Relaxed point defects in KBiO3 (Pn-3)

Each is one defect in a periodic cell, named by the atoms that it adds and removes. Nearby atoms may have rearranged, and its site needn't be the most stable one. Unless it was free, the lattice is the bulk crystal's, which may come from another functional.

Bi in place of one K atom (Bi25K23O72, charge +2), relaxed in r2SCAN:
120
Lattice="10.0379 10.0379 0 10.0379 0 -10.0379 0 10.0379 -10.0379" pbc="T T T"
K 15.044 15.046 -20.058
O 17.599 17.569 -19
O 9.731 9.301 -17.887
Bi 17.599 15.947 -17.582
Bi 17.566 19.164 -17.586
O 15.47 15.946 -17.496
O 17.731 17.579 -16.192
K 10.982 10.983 -16.023
K 14.082 14.081 -16.031
O 7.646 10.377 -15.924
O 17.566 14.682 -15.909
O 10.86 7.627 -15.472
O 14.207 17.56 -15.425
K 15.047 10.052 -15.069
K 10.055 15.039 -15.065
K 10.031 5.035 -15.046
K 5.029 10.027 -15.035
O 9.188 12.498 -14.671
O 15.946 12.615 -14.645
Bi 12.535 7.539 -14.159
O 12.511 9.665 -14.212
O 12.615 15.463 -14.164
Bi 12.534 17.592 -14.161
K 15.999 15.991 -14.114
K 9.057 9.055 -14.012
O 12.557 12.553 -13.96
O 11.12 7.521 -12.561
O 13.952 7.521 -12.556
O 10.409 10.887 -12.575
Bi 12.539 10.947 -12.55
O 7.517 13.947 -12.552
O 14.673 10.88 -12.51
O 7.511 11.114 -12.546
O 17.57 11.111 -12.516
Bi 5.913 12.529 -12.529
Bi 9.125 12.54 -12.539
Bi 15.949 12.529 -12.516
Bi 19.164 12.524 -12.546
Bi 12.544 14.144 -12.534
O 10.418 14.195 -12.514
O 14.684 14.201 -12.547
O 11.116 17.593 -12.538
O 13.926 17.714 -12.529
O 10.379 4.146 -12.429
O 4.6 10.854 -12.44
O 17.58 13.92 -12.391
O 12.55 12.548 -11.119
K 9.062 6.062 -11.017
K 15.963 9.05 -11.022
K 6.066 9.054 -11.015
K 9.06 15.953 -11.018
O 12.502 5.4 -10.884
Bi 12.545 7.532 -10.947
O 12.579 9.66 -10.897
O 12.497 15.452 -10.869
Bi 12.53 17.559 -10.945
O 2.186 9.726 -10.768
O 5.864 12.508 -10.404
O 15.928 12.456 -10.376
O 9.177 12.575 -10.411
O 9.303 2.185 -10.346
K 5.042 5.028 -10.046
K 10.045 10.042 -10.028
O 10.892 7.497 -9.663
O 4.15 7.646 -9.691
O 14.201 7.559 -9.655
O 10.799 17.689 -9.72
O 17.69 10.351 -9.276
O 7.633 4.597 -9.216
O 7.499 10.405 -9.181
O 7.565 14.669 -9.19
Bi 7.551 2.488 -9.113
K 10.983 4.047 -9.091
K 4.055 10.976 -9.088
K 14.035 10.998 -9.06
Bi 7.525 12.535 -9.123
K 11.018 14.026 -9.068
O 7.528 7.509 -8.955
O 9.671 5.86 -7.562
O 2.511 6.136 -7.638
O 2.52 8.946 -7.55
O 5.404 9.185 -7.567
O 15.458 9.2 -7.574
O 9.702 15.923 -7.62
O 6.139 2.395 -7.527
O 8.95 2.481 -7.517
O 5.405 5.857 -7.53
Bi 7.545 5.91 -7.541
O 12.558 6.11 -7.515
Bi 0.924 7.547 -7.543
Bi 4.134 7.53 -7.543
Bi 10.952 7.522 -7.534
Bi 14.151 7.536 -7.527
O 12.554 8.951 -7.52
Bi 7.535 9.122 -7.528
O 9.663 9.173 -7.493
O 6.114 12.55 -7.517
O 8.955 12.551 -7.521
O 7.523 7.512 -6.123
K 4.057 4.053 -5.982
K 11.004 11.012 -6.038
Bi 7.533 2.486 -5.903
O 7.478 4.615 -5.893
O 7.561 10.414 -5.871
Bi 7.539 12.542 -5.924
O 4.145 7.47 -5.415
O 10.886 7.562 -5.399
O 5.86 2.505 -4.632
O 9.203 12.494 -4.616
O 2.507 5.399 -4.174
K 5.983 5.973 -4.051
K 9.051 9.046 -4.111
O 12.46 9.695 -4.144
O 2.393 2.506 -3.894
O 4.616 4.136 -2.556
Bi 2.491 0.92 -2.485
Bi 2.488 4.129 -2.5
O 10.353 10.792 -2.383
O 2.479 2.513 -1.084
Bi 9.905 9.891 -0.14

One K vacancy (Bi24K23O72, charge -1), loosely relaxed in r2SCAN:
119
Lattice="10.0379 10.0379 0 10.0379 0 -10.0379 0 10.0379 -10.0379" pbc="T T T"
K 14.863 14.85 -19.82
O 17.603 17.589 -19.011
Bi 17.583 15.978 -17.597
Bi 17.573 19.18 -17.571
O 9.676 9.216 -17.532
O 15.461 15.949 -17.475
O 17.623 17.58 -16.182
K 11.038 11.031 -16.032
O 17.64 14.671 -15.965
O 7.549 10.429 -15.911
O 10.898 7.566 -15.427
O 14.15 17.637 -15.442
K 14.85 10.293 -15.25
K 10.293 14.862 -15.262
K 10.045 5.032 -15.048
K 5.028 10.045 -15.046
O 9.195 12.475 -14.682
O 15.947 12.639 -14.655
K 15.434 15.433 -14.68
O 12.473 9.665 -14.185
O 12.637 15.458 -14.164
Bi 12.562 7.545 -14.144
K 9.045 9.052 -14.091
Bi 12.519 17.58 -14.136
O 12.496 12.525 -13.916
O 7.527 11.138 -12.557
Bi 9.14 12.548 -12.556
O 7.54 13.965 -12.552
O 10.412 14.216 -12.563
O 10.43 4.164 -12.526
O 11.14 7.514 -12.547
O 13.964 7.527 -12.535
O 4.649 10.898 -12.514
O 10.399 10.869 -12.548
Bi 12.538 10.934 -12.517
O 14.677 10.87 -12.54
O 17.587 11.106 -12.511
Bi 15.977 12.52 -12.533
Bi 19.179 12.544 -12.541
Bi 5.933 12.562 -12.532
O 17.579 13.936 -12.496
Bi 12.55 14.148 -12.535
O 14.668 14.149 -12.475
O 11.105 17.6 -12.525
O 13.934 17.617 -12.532
O 12.51 12.54 -11.095
K 9.054 5.984 -11.032
K 5.982 9.046 -11.022
K 16.008 9.044 -11.004
K 9.073 16.011 -11.034
O 12.476 5.392 -10.879
Bi 12.548 7.519 -10.932
O 2.544 9.676 -10.862
O 12.606 9.652 -10.864
O 12.496 15.439 -10.878
Bi 12.542 17.573 -10.932
O 9.215 2.545 -10.401
O 5.891 12.473 -10.412
O 15.917 12.495 -10.395
O 9.211 12.605 -10.423
K 5.031 5.03 -10.033
K 10.081 10.081 -9.991
O 10.869 7.527 -9.675
O 14.216 7.509 -9.66
O 4.163 7.549 -9.644
O 10.889 17.537 -9.649
O 7.564 4.649 -9.178
O 7.526 10.4 -9.204
O 17.536 10.427 -9.186
O 7.539 14.679 -9.208
Bi 7.545 2.52 -9.13
K 14.097 11.014 -9.06
Bi 7.557 12.539 -9.142
K 11.014 14.095 -9.061
K 11.03 4.044 -9.038
K 4.044 11.038 -9.045
O 7.517 7.529 -8.937
O 9.664 5.89 -7.602
O 12.527 6.155 -7.575
O 12.542 8.978 -7.564
O 5.392 9.196 -7.599
O 15.439 9.196 -7.578
O 6.155 12.504 -7.551
O 9.682 15.917 -7.583
O 6.121 2.539 -7.519
O 8.955 2.522 -7.519
O 5.405 5.867 -7.452
Bi 7.545 5.933 -7.514
O 2.519 6.122 -7.494
Bi 0.909 7.546 -7.519
Bi 4.123 7.535 -7.515
Bi 14.149 7.538 -7.523
Bi 10.936 7.556 -7.536
O 2.52 8.955 -7.519
Bi 7.518 9.141 -7.526
O 9.652 9.209 -7.466
O 8.977 12.513 -7.534
O 7.524 7.539 -6.11
K 4.031 4.032 -6.006
K 11.012 11.017 -5.98
Bi 7.534 2.521 -5.914
O 7.509 10.415 -5.859
Bi 7.537 12.553 -5.927
O 7.572 4.655 -5.848
O 10.87 7.535 -5.397
O 4.192 7.571 -5.381
O 5.866 2.587 -4.634
O 9.195 12.498 -4.636
O 2.586 5.405 -4.171
O 12.493 9.68 -4.159
K 5.983 5.981 -4.055
K 9.043 9.072 -4.066
O 2.543 2.52 -3.917
Bi 2.519 0.909 -2.494
Bi 2.522 4.123 -2.503
O 4.655 4.191 -2.466
O 10.427 10.892 -2.542
O 2.519 2.518 -1.083
K 10.014 10.015 -0.025
